Relaxed structures: Pm-3m LaSn3(110) on P4/mbm Hf3Ge2(111)

4 cells of LaSn3(110) on 2 of Hf3Ge2(111), with [1-1-1] along [01-1]; the film is strained by +1.2% and −4.7% in the plane and +1.5% along its normal. The learned potential PET-MAD placed the film on the substrate, for up to three pairs of terminations. DFT then relaxed up to 6 Å on each side of the interface, with the rest of the substrate held and the rest of the film rigid, and the same atoms of each slab alone.

The interface (32 Ge, 48 Hf, 16 La and 48 Sn atoms), relaxed in r2SCAN+rVV10:
144
Lattice="7.9886 0 0 -3.3981 15.6116 0 0 0 38.4" pbc="T T F"
Ge 7.431 2.094 6.822
Ge 0.982 3.998 6.823
Ge 5.732 9.9 6.822
Ge -0.717 11.804 6.823
Hf 6.342 4.543 7.414
Hf 4.643 12.349 7.414
Ge 4.202 6.268 7.492
Ge 2.503 14.073 7.492
Hf 5.407 1.115 8.326
Hf 3.361 3.731 8.262
Hf 1.503 6.186 8.324
Hf -1.49 7.628 8.259
Hf 3.709 8.921 8.326
Hf 1.661 11.537 8.262
Hf -0.196 13.992 8.324
Hf -3.189 15.433 8.259
Ge 2.619 1.103 8.772
Ge 0.92 8.909 8.772
Hf 0.501 2.815 9.395
Hf -1.199 10.621 9.395
Ge 5.696 3.361 9.811
Ge -0.628 5.426 9.81
Ge 3.997 11.167 9.811
Ge -2.326 13.232 9.81
Hf 4.61 5.942 10.267
Hf 2.911 13.748 10.267
Ge 2.493 7.644 10.541
Ge 0.794 15.45 10.541
Hf 6.538 1.16 11.279
Hf 3.589 2.478 11.259
Hf 1.701 5.07 11.278
Hf -0.213 7.673 11.258
Hf 4.839 8.966 11.279
Hf 1.89 10.284 11.259
Hf 0.002 12.876 11.278
Hf -1.912 15.479 11.258
Ge 0.88 2.508 12.011
Ge -0.819 10.313 12.011
Hf 6.762 4.206 12.278
Hf 5.063 12.012 12.278
Ge 4.032 4.708 12.748
Ge 5.679 6.752 12.741
Ge 2.344 12.535 12.732
Ge 3.981 14.58 12.754
Hf 2.94 7.266 13.201
Hf 1.241 15.094 13.232
Ge 0.841 8.977 13.518
Ge 2.538 1.168 13.57
Hf 1.936 3.813 14.25
Hf 0.023 6.412 14.223
Hf -1.903 8.999 14.209
Hf 3.173 10.315 14.196
Hf 0.253 11.681 14.205
Hf -0.193 1.188 14.271
Hf 4.855 2.512 14.281
Hf -1.689 14.244 14.27
Ge -0.761 3.815 14.948
Ge -2.493 11.686 14.924
Hf 5.109 5.531 15.23
Hf 3.362 13.37 15.224
Ge 2.349 6.039 15.689
Ge 3.996 8.099 15.663
Ge 0.64 13.877 15.737
Ge 5.692 0.309 15.772
Hf 1.292 8.604 16.139
Hf 2.942 0.813 16.264
Ge -0.779 10.326 16.388
Ge 0.885 2.521 16.723
Hf 4.396 10.366 17.044
Hf 0.233 5.192 17.13
Hf -1.66 7.769 17.127
Hf 6.11 2.565 17.212
Hf 3.309 3.806 17.162
Hf 1.525 11.679 17.196
Hf -1.448 13.005 17.19
Hf -3.329 15.527 17.207
Ge 3.914 12.955 17.924
Ge 5.562 5.201 17.962
Hf 3.421 6.865 18.067
Hf 1.682 14.623 18.191
Sn 0.506 7.517 18.941
Sn 2.405 9.642 18.986
Sn -1.235 10.48 19.036
Sn -1.197 15.149 19.221
Sn 4.281 1.626 19.263
Sn -0.51 3.542 19.726
Sn 1.948 4.996 19.674
Sn 5.127 8.052 19.998
Sn 2.561 13.023 20.402
La 7.355 0.549 21.239
Sn 2.096 2.295 21.225
Sn 4.382 10.759 21.308
La 4.667 4.428 21.36
La -0.719 12.529 21.44
Sn -0.694 6.409 21.454
La 2.097 8.181 21.696
Sn -0.768 9.403 23.014
Sn 4.859 1.534 23.118
Sn 1.833 11.303 23.131
Sn 4.42 13.354 23.143
Sn -1.11 15.27 23.122
Sn -0.589 3.425 23.162
Sn 2.052 5.325 23.182
Sn 4.704 7.32 23.258
Sn 7.636 0.574 24.807
La 2.218 2.526 24.807
Sn 4.789 4.477 24.807
La -0.629 6.429 24.807
Sn 1.942 8.38 24.807
La 4.513 10.332 24.807
Sn -0.904 12.283 24.807
La 1.667 14.235 24.807
Sn 4.927 1.55 26.522
Sn -0.491 3.502 26.522
Sn 2.08 5.453 26.522
Sn 4.651 7.404 26.522
Sn -0.767 9.356 26.522
Sn 1.804 11.307 26.522
Sn 4.375 13.259 26.522
Sn -1.042 15.21 26.522
La 7.631 0.576 28.12
Sn 2.223 2.516 28.122
La 4.785 4.479 28.12
Sn -0.624 6.419 28.122
La 1.938 8.382 28.12
Sn 4.518 10.322 28.122
La -0.908 12.285 28.12
Sn 1.671 14.225 28.122
Sn 5.037 1.62 30.022
Sn -0.601 3.435 30.02
Sn 2.191 5.522 30.022
Sn 4.541 7.338 30.02
Sn -0.656 9.425 30.022
Sn 1.694 11.241 30.02
Sn 4.486 13.328 30.022
Sn -1.153 15.143 30.02
La 2.217 2.529 31.304
La -0.629 6.431 31.304
La 4.513 10.334 31.304
La 1.666 14.237 31.304
Sn 7.64 0.569 31.651
Sn 4.793 4.471 31.651
Sn 1.947 8.374 31.651
Sn -0.9 12.277 31.651

The slab of P4/mbm Hf3Ge2(111) alone (32 Ge and 48 Hf atoms), relaxed in r2SCAN+rVV10:
80
Lattice="7.9886 0 0 -3.3981 15.6116 0 0 0 25.6" pbc="T T F"
Ge 7.431 2.094 7.209
Ge 0.982 3.998 7.21
Ge 5.732 9.9 7.209
Ge -0.717 11.804 7.21
Hf 6.342 4.543 7.801
Hf 4.643 12.349 7.801
Ge 4.202 6.268 7.879
Ge 2.503 14.073 7.879
Hf 3.361 3.731 8.649
Hf -1.49 7.628 8.646
Hf 1.661 11.537 8.649
Hf -3.189 15.433 8.646
Hf 5.407 1.115 8.713
Hf 1.503 6.186 8.711
Hf 3.709 8.921 8.713
Hf -0.196 13.992 8.711
Ge 2.619 1.103 9.159
Ge 0.92 8.909 9.159
Hf 0.501 2.815 9.782
Hf -1.199 10.621 9.782
Ge 5.696 3.361 10.198
Ge -0.628 5.426 10.197
Ge 3.997 11.167 10.198
Ge -2.326 13.232 10.197
Hf 4.61 5.942 10.654
Hf 2.911 13.748 10.654
Ge 2.493 7.644 10.928
Ge 0.794 15.45 10.928
Hf 3.589 2.478 11.646
Hf -0.213 7.673 11.645
Hf 1.89 10.284 11.646
Hf -1.912 15.479 11.645
Hf 6.538 1.16 11.666
Hf 1.701 5.07 11.665
Hf 4.839 8.966 11.666
Hf 0.002 12.876 11.665
Ge 0.88 2.508 12.398
Ge -0.819 10.313 12.398
Hf 6.762 4.206 12.665
Hf 5.063 12.012 12.665
Ge 4.03 4.714 13.126
Ge 5.683 6.767 13.126
Ge 2.331 12.52 13.126
Ge 3.984 14.573 13.126
Hf 2.942 7.276 13.574
Hf 1.243 15.082 13.574
Ge 2.551 1.159 13.92
Ge 0.852 8.965 13.92
Hf -0.158 1.193 14.643
Hf 4.869 2.503 14.612
Hf 0.02 6.419 14.627
Hf -1.857 8.999 14.643
Hf 3.17 10.309 14.612
Hf -1.679 14.225 14.627
Hf 1.941 3.807 14.65
Hf 0.242 11.613 14.65
Ge -0.747 3.812 15.331
Ge -2.446 11.618 15.331
Hf 5.119 5.524 15.598
Hf 3.42 13.33 15.598
Ge 5.729 0.283 16.044
Ge 4.03 8.089 16.044
Ge 2.378 6.048 16.059
Ge 0.679 13.854 16.059
Hf 3.007 0.804 16.568
Hf 1.308 8.61 16.568
Ge 0.888 2.496 17.253
Ge -0.811 10.302 17.253
Hf 6.071 2.51 17.487
Hf 3.28 3.845 17.503
Hf 0.255 5.238 17.483
Hf -1.613 7.67 17.492
Hf 4.372 10.316 17.487
Hf 1.581 11.651 17.503
Hf -1.444 13.044 17.483
Hf -3.312 15.476 17.492
Ge 5.612 5.119 18.394
Hf 3.51 6.841 18.38
Ge 3.913 12.925 18.394
Hf 1.811 14.647 18.38

The strained slab of Pm-3m LaSn3(110) alone (16 La and 48 Sn atoms), relaxed in r2SCAN+rVV10:
64
Lattice="7.9886 0 0 -3.3981 15.6116 0 0 0 25.6" pbc="T T F"
Sn 4.868 1.38 6.882
Sn -0.374 3.625 6.881
Sn 2.019 5.282 6.881
Sn 4.771 7.527 6.88
Sn -0.824 9.185 6.881
Sn 1.922 11.429 6.881
Sn 4.316 13.087 6.881
Sn -0.924 15.334 6.88
Sn 2.247 2.502 8.227
Sn -0.599 6.404 8.228
Sn 4.544 10.307 8.227
Sn 1.696 14.21 8.226
La 7.665 0.549 8.582
La 4.817 4.454 8.582
La 1.973 8.355 8.582
La -0.875 12.259 8.582
Sn 4.957 1.539 10.141
Sn -0.462 3.464 10.14
Sn 2.111 5.441 10.143
Sn 4.68 7.367 10.141
Sn -0.735 9.345 10.142
Sn 1.833 11.27 10.14
Sn 4.406 13.247 10.142
Sn -1.013 15.173 10.141
Sn 7.665 0.548 11.832
La 2.248 2.5 11.832
Sn 4.819 4.451 11.832
La -0.599 6.402 11.832
Sn 1.972 8.354 11.832
La 4.543 10.305 11.832
Sn -0.875 12.257 11.832
La 1.696 14.208 11.832
Sn 4.957 1.524 13.547
Sn -0.461 3.475 13.547
Sn 2.11 5.427 13.547
Sn 4.681 7.378 13.547
Sn -0.737 9.33 13.547
Sn 1.834 11.281 13.547
Sn 4.405 13.233 13.547
Sn -1.013 15.184 13.547
La 7.661 0.55 15.145
Sn 2.252 2.49 15.147
La 4.814 4.453 15.145
Sn -0.594 6.393 15.147
La 1.968 8.356 15.145
Sn 4.548 10.296 15.147
La -0.879 12.258 15.145
Sn 1.701 14.199 15.147
Sn 5.067 1.593 17.047
Sn -0.572 3.409 17.044
Sn 2.22 5.496 17.047
Sn 4.57 7.311 17.044
Sn -0.626 9.399 17.047
Sn 1.724 11.214 17.044
Sn 4.516 13.302 17.047
Sn -1.123 15.117 17.044
La 2.247 2.502 18.329
La -0.6 6.405 18.329
La 4.542 10.308 18.329
La 1.696 14.211 18.329
Sn 7.67 0.542 18.676
Sn 4.823 4.445 18.676
Sn 1.976 8.348 18.676
Sn -0.87 12.251 18.676

The interface (32 Ge, 48 Hf, 16 La and 48 Sn atoms), relaxed in r2SCAN+rVV10:
144
Lattice="7.9886 0 0 -3.3981 15.6116 0 0 0 40.32" pbc="T T F"
Ge 7.431 2.094 7.419
Ge 0.982 3.998 7.419
Ge 5.732 9.9 7.419
Ge -0.717 11.804 7.419
Hf 6.342 4.543 8.011
Hf 4.643 12.349 8.011
Ge 4.202 6.268 8.089
Ge 2.503 14.073 8.089
Hf 5.407 1.115 8.923
Hf 3.361 3.731 8.859
Hf 1.503 6.186 8.921
Hf -1.49 7.628 8.855
Hf 3.709 8.921 8.923
Hf 1.661 11.537 8.859
Hf -0.196 13.992 8.921
Hf -3.189 15.433 8.855
Ge 2.619 1.103 9.369
Ge 0.92 8.909 9.369
Hf 0.501 2.815 9.991
Hf -1.199 10.621 9.991
Ge 5.696 3.361 10.407
Ge -0.628 5.426 10.407
Ge 3.997 11.167 10.407
Ge -2.326 13.232 10.407
Hf 4.61 5.942 10.864
Hf 2.911 13.748 10.864
Ge 2.493 7.644 11.137
Ge 0.794 15.45 11.137
Hf 6.538 1.16 11.876
Hf 3.589 2.478 11.855
Hf 1.701 5.07 11.875
Hf -0.213 7.673 11.855
Hf 4.839 8.966 11.876
Hf 1.89 10.284 11.855
Hf 0.002 12.876 11.875
Hf -1.912 15.479 11.855
Ge 0.88 2.508 12.608
Ge -0.819 10.313 12.608
Hf 6.762 4.206 12.874
Hf 5.063 12.012 12.874
Ge 4.028 4.712 13.343
Ge 5.684 6.756 13.339
Ge 2.336 12.527 13.317
Ge 3.981 14.583 13.329
Hf 2.947 7.273 13.823
Hf 1.247 15.1 13.791
Ge 0.848 8.963 14.11
Ge 2.542 1.175 14.15
Hf 4.875 2.513 14.825
Hf -1.873 9.004 14.818
Hf 3.162 10.329 14.837
Hf 0.244 11.628 14.805
Hf -1.689 14.23 14.824
Hf -0.182 1.201 14.853
Hf 1.95 3.823 14.875
Hf 0.031 6.419 14.858
Ge -2.455 11.627 15.532
Ge -0.747 3.823 15.565
Hf 5.108 5.527 15.811
Hf 3.396 13.347 15.767
Ge 0.64 13.872 16.237
Ge 5.681 0.322 16.304
Ge 2.378 6.058 16.332
Ge 4.036 8.133 16.291
Hf 1.305 8.602 16.743
Hf 2.953 0.854 16.814
Ge -0.816 10.305 17.273
Ge 0.857 2.539 17.414
Hf -1.537 7.663 17.608
Hf 1.577 11.591 17.58
Hf -1.399 12.976 17.722
Hf -3.38 15.57 17.747
Hf 6.08 2.529 17.805
Hf 0.271 5.221 17.816
Hf 4.426 10.363 17.828
Hf 3.257 3.884 17.878
Ge 3.986 13.055 18.374
Ge 5.616 5.141 18.501
Hf 1.69 14.58 18.626
Hf 3.567 6.965 18.695
Sn -1.168 15.201 19.511
Sn 0.67 7.73 19.567
Sn 4.043 1.797 19.789
Sn 5.479 8.762 20.104
Sn 2.478 11.962 20.224
Sn 2.008 5.183 20.345
Sn -2.384 11.708 20.534
Sn 6.508 0.351 20.626
La 1.074 2.139 21.221
La 6.155 5.821 21.394
La 2.728 9.2 21.637
La 0.22 13.53 21.783
Sn 3.619 0.981 23.004
Sn 6.176 2.757 23.009
Sn 0.841 4.85 23.092
Sn 5.794 8.649 23.115
Sn 3.052 12.505 23.088
Sn -2.509 14.64 23.194
Sn 0.273 10.575 23.316
Sn 3.327 6.573 23.405
Sn 0.695 1.795 24.659
Sn 5.947 5.565 24.787
Sn 3.001 9.583 24.843
La 0.431 7.601 24.944
La -2.438 11.514 24.921
Sn 0.139 13.481 24.942
La 2.716 15.421 24.882
La 3.33 3.636 24.954
Sn 3.459 0.781 26.562
Sn 6.029 2.732 26.562
Sn 0.612 4.684 26.562
Sn 3.183 6.635 26.562
Sn 5.754 8.586 26.562
Sn 0.336 10.538 26.562
Sn 2.907 12.489 26.562
Sn -2.511 14.441 26.562
La 0.726 1.734 28.19
Sn 3.307 3.704 28.223
La 5.868 5.637 28.19
Sn 0.46 7.607 28.223
La 3.022 9.54 28.19
Sn -2.387 11.51 28.223
La 0.175 13.443 28.19
Sn 2.755 15.413 28.223
Sn 3.511 0.836 29.798
Sn 0.664 4.739 29.798
Sn 5.806 8.642 29.798
Sn 2.959 12.545 29.798
Sn 6.196 2.858 30.027
Sn 3.35 6.761 30.027
Sn 0.503 10.664 30.027
Sn -2.344 14.567 30.027
La 3.335 3.734 31.486
La 0.488 7.637 31.486
La -2.359 11.54 31.486
La 2.783 15.443 31.486
Sn 0.833 1.779 32.057
Sn 5.975 5.681 32.057
Sn 3.128 9.584 32.057
Sn 0.282 13.487 32.057
Sn 6.157 2.821 33.024
Sn 3.31 6.724 33.024
Sn 0.464 10.627 33.024
Sn -2.383 14.53 33.024

The strained slab of Pm-3m LaSn3(110) alone (16 La and 48 Sn atoms), relaxed in r2SCAN+rVV10:
64
Lattice="7.9886 0 0 -3.3981 15.6116 0 0 0 26.88" pbc="T T F"
Sn -2.459 14.393 6.879
Sn 5.974 8.681 6.965
Sn 3.237 12.594 6.965
Sn 2.49 4.899 7.679
Sn 4.32 2.699 7.793
Sn -2.092 11.434 7.954
Sn 2.972 15.405 8.169
Sn 0.456 7.68 8.293
La 0.982 1.827 8.525
La 5.725 5.73 8.543
La 3.085 9.63 8.553
La 0.326 13.522 8.572
Sn 0.604 4.843 10.002
Sn 5.857 8.688 10.024
Sn 3.628 0.801 10.098
Sn 3.04 12.553 10.077
Sn -2.433 14.505 10.081
Sn 6.206 2.795 10.185
Sn 3.17 6.776 10.235
Sn 0.396 10.621 10.171
La 3.325 3.738 11.719
Sn 0.87 1.712 11.783
Sn 5.859 5.723 11.808
Sn 2.998 9.695 11.812
La -2.345 11.545 11.824
Sn 0.272 13.449 11.815
La 2.822 15.431 11.845
La 0.457 7.641 11.853
Sn 3.507 0.828 13.503
Sn 6.078 2.779 13.503
Sn 0.661 4.731 13.503
Sn 3.232 6.682 13.503
Sn 5.803 8.633 13.503
Sn 0.385 10.585 13.503
Sn 2.956 12.536 13.503
Sn -2.462 14.488 13.503
La 0.775 1.781 15.131
La 5.917 5.684 15.131
La 3.07 9.587 15.131
La 0.224 13.49 15.131
Sn 3.355 3.752 15.163
Sn 0.509 7.654 15.163
Sn -2.338 11.557 15.163
Sn 2.804 15.46 15.163
Sn 3.56 0.883 16.738
Sn 0.713 4.786 16.738
Sn 5.855 8.689 16.738
Sn 3.008 12.592 16.738
Sn 6.245 2.905 16.967
Sn 3.398 6.808 16.967
Sn 0.552 10.711 16.967
Sn -2.295 14.614 16.967
La 3.383 3.781 18.426
La 0.537 7.684 18.426
La -2.31 11.587 18.426
La 2.832 15.49 18.426
Sn 0.882 1.826 18.997
Sn 6.024 5.729 18.997
Sn 3.177 9.632 18.997
Sn 0.33 13.534 18.997
Sn 6.206 2.868 19.964
Sn 3.359 6.771 19.964
Sn 0.512 10.674 19.964
Sn -2.334 14.577 19.964

The interface (32 Ge, 48 Hf, 16 La and 48 Sn atoms), relaxed in r2SCAN+rVV10:
144
Lattice="7.9886 0 0 -3.3981 15.6116 0 0 0 40.32" pbc="T T F"
Ge 7.359 2.165 7.344
Ge 5.66 9.97 7.344
Hf 6.277 4.56 7.842
Hf 4.578 12.366 7.842
Ge 4.108 6.254 7.89
Ge 2.409 14.06 7.89
Hf -1.539 7.657 8.638
Hf -3.238 15.463 8.638
Hf 5.343 1.081 8.754
Hf 3.352 3.756 8.807
Hf 1.483 6.244 8.776
Hf 3.644 8.886 8.754
Hf 1.653 11.562 8.807
Hf -0.216 14.05 8.776
Ge 2.566 1.136 9.119
Ge 0.867 8.941 9.119
Hf 0.476 2.866 9.741
Hf -1.223 10.672 9.741
Ge 5.679 3.362 10.243
Ge -0.653 5.45 10.196
Ge 3.98 11.168 10.243
Ge -2.352 13.256 10.196
Hf 4.601 5.953 10.674
Hf 2.902 13.759 10.674
Ge 2.474 7.656 10.966
Ge 0.775 15.462 10.966
Hf 6.535 1.161 11.687
Hf 3.578 2.474 11.678
Hf 1.703 5.072 11.652
Hf -0.222 7.689 11.654
Hf 4.835 8.966 11.687
Hf 1.878 10.279 11.678
Hf 0.003 12.878 11.652
Hf -1.922 15.495 11.654
Ge 0.866 2.516 12.39
Ge -0.833 10.322 12.39
Hf 6.754 4.223 12.687
Hf 5.055 12.029 12.687
Ge 4.023 4.733 13.155
Ge 5.665 6.771 13.155
Ge 2.324 12.539 13.155
Ge 3.966 14.577 13.155
Hf 2.937 7.295 13.64
Hf 1.224 15.086 13.633
Ge 2.519 1.179 13.924
Ge 0.826 8.994 13.964
Hf -0.202 1.205 14.631
Hf 4.845 2.523 14.635
Hf 1.931 3.847 14.627
Hf -1.901 9.006 14.636
Hf 3.16 10.32 14.637
Hf -1.686 14.232 14.637
Hf 0.003 6.438 14.663
Hf 0.231 11.647 14.67
Ge -2.495 11.652 15.344
Ge -0.766 3.834 15.353
Hf 5.098 5.548 15.606
Hf 3.365 13.347 15.618
Ge 5.681 0.314 16.09
Ge 2.346 6.102 16.137
Ge 4.001 8.141 16.156
Ge 0.673 13.861 16.163
Hf 2.905 0.796 16.564
Hf 1.247 8.65 16.626
Ge -0.85 10.352 17.026
Ge 0.841 2.535 17.083
Hf 3.247 3.827 17.396
Hf -1.52 13.13 17.485
Hf -3.354 15.509 17.495
Hf 6.091 2.531 17.596
Hf 0.277 5.193 17.595
Hf -1.616 7.773 17.573
Hf 4.395 10.393 17.606
Hf 1.48 11.673 17.793
Ge 5.634 5.271 18.233
Ge 3.797 12.998 18.289
Hf 3.436 6.881 18.61
Hf 1.732 14.817 18.579
Ge 3.844 1.648 18.922
Ge 2.44 9.386 19.147
Sn 0.568 7.44 19.464
Sn -1.183 11.489 19.729
Sn -1.164 15.139 19.662
Sn 7.153 0.849 20.075
Sn 7.088 3.764 20.249
Sn 4.133 4.223 20.218
Sn 1.48 11.126 21.113
La 4.085 13.273 21.328
Sn 4.059 7.26 21.519
La -1.263 9.07 21.736
La 1.473 5.28 21.768
La 4.369 1.351 21.856
Sn 1.514 8.253 23.146
Sn -1.316 12.166 23.055
Sn 7.215 0.45 23.176
Sn 4.011 10.243 23.219
Sn 1.226 13.981 23.213
Sn -1.269 6.179 23.305
Sn 1.617 2.334 23.404
Sn 4.202 4.332 23.36
Sn 3.817 13.044 24.785
Sn -1.353 9.156 24.947
La 1.236 11.06 24.937
Sn 4.349 1.29 25.017
La 6.885 3.29 25.016
Sn 1.478 5.288 24.99
La 4.045 7.252 24.989
La -1.595 14.941 24.983
Sn 7.086 0.378 26.642
Sn 1.668 2.329 26.642
Sn 4.239 4.281 26.642
Sn -1.178 6.232 26.642
Sn 1.393 8.183 26.642
Sn 3.964 10.135 26.642
Sn -1.454 12.086 26.642
Sn 1.117 14.038 26.642
La 4.354 1.331 28.27
Sn 6.934 3.301 28.302
La 1.507 5.234 28.27
Sn 4.087 7.204 28.302
La -1.34 9.137 28.27
Sn 1.241 11.107 28.302
La 3.802 13.04 28.27
Sn -1.606 15.01 28.302
Sn 7.138 0.433 29.877
Sn 4.292 4.336 29.877
Sn 1.445 8.239 29.877
Sn -1.402 12.142 29.877
Sn 1.835 2.455 30.106
Sn -1.011 6.358 30.106
Sn 4.13 10.261 30.106
Sn 1.284 14.164 30.106
La 6.962 3.331 31.565
La 4.115 7.234 31.565
La 1.269 11.137 31.565
La -1.578 15.04 31.565
Sn 4.461 1.376 32.136
Sn 1.614 5.279 32.136
Sn -1.233 9.181 32.136
Sn 3.909 13.084 32.136
Sn 1.796 2.418 33.103
Sn -1.051 6.321 33.103
Sn 4.091 10.224 33.103
Sn 1.244 14.127 33.103

The slab of P4/mbm Hf3Ge2(111) alone (32 Ge and 48 Hf atoms), relaxed in r2SCAN+rVV10:
80
Lattice="7.9886 0 0 -3.3981 15.6116 0 0 0 25.6" pbc="T T F"
Ge 7.359 2.165 6.989
Ge 5.66 9.97 6.989
Hf 6.277 4.56 7.486
Ge 4.108 6.254 7.535
Hf 4.578 12.366 7.486
Ge 2.409 14.06 7.535
Hf -1.539 7.657 8.283
Hf -3.238 15.463 8.283
Hf 5.343 1.081 8.398
Hf 1.483 6.244 8.42
Hf 3.644 8.886 8.398
Hf -0.216 14.05 8.42
Hf 3.352 3.756 8.452
Hf 1.653 11.562 8.452
Ge 2.566 1.136 8.764
Ge 0.867 8.941 8.764
Hf 0.476 2.866 9.386
Hf -1.223 10.672 9.386
Ge -0.653 5.45 9.841
Ge -2.352 13.256 9.841
Ge 5.679 3.362 9.888
Ge 3.98 11.168 9.888
Hf 4.601 5.953 10.319
Hf 2.902 13.759 10.319
Ge 2.474 7.656 10.611
Ge 0.775 15.462 10.611
Hf 6.535 1.161 11.332
Hf 3.578 2.474 11.323
Hf 1.703 5.072 11.296
Hf -0.222 7.689 11.298
Hf 4.835 8.966 11.332
Hf 1.878 10.279 11.323
Hf 0.003 12.878 11.296
Hf -1.922 15.495 11.298
Ge 0.866 2.516 12.034
Ge -0.833 10.322 12.034
Hf 6.754 4.223 12.331
Hf 5.055 12.029 12.331
Ge 4.023 4.733 12.799
Ge 5.665 6.771 12.799
Ge 2.324 12.539 12.799
Ge 3.966 14.577 12.799
Hf 2.925 7.282 13.27
Hf 1.226 15.087 13.27
Ge 2.522 1.18 13.58
Ge 0.823 8.986 13.58
Hf -0.188 1.205 14.297
Hf 4.849 2.523 14.276
Hf 1.931 3.832 14.3
Hf 0 6.437 14.317
Hf -1.887 9.011 14.297
Hf 3.151 10.329 14.276
Hf 0.232 11.637 14.3
Hf -1.699 14.242 14.317
Ge -0.778 3.831 14.99
Ge -2.477 11.637 14.99
Hf 5.097 5.55 15.283
Hf 3.398 13.355 15.283
Ge 5.704 0.322 15.728
Ge 4.005 8.128 15.728
Ge 2.356 6.05 15.767
Ge 0.657 13.856 15.767
Hf 2.945 0.803 16.211
Hf 1.246 8.609 16.21
Ge 0.839 2.538 16.826
Ge -0.86 10.344 16.826
Hf 6.041 2.581 17.208
Hf 3.257 3.824 17.25
Hf 0.205 5.233 17.17
Hf -1.633 7.716 17.152
Hf 4.342 10.386 17.208
Hf -1.494 13.039 17.17
Hf -3.333 15.521 17.152
Hf 1.558 11.63 17.25
Ge 5.589 5.229 18.087
Hf 3.413 6.893 18.109
Ge 3.89 13.035 18.087
Hf 1.714 14.698 18.109
Ge 4.039 1.455 18.628
Ge 2.339 9.261 18.629
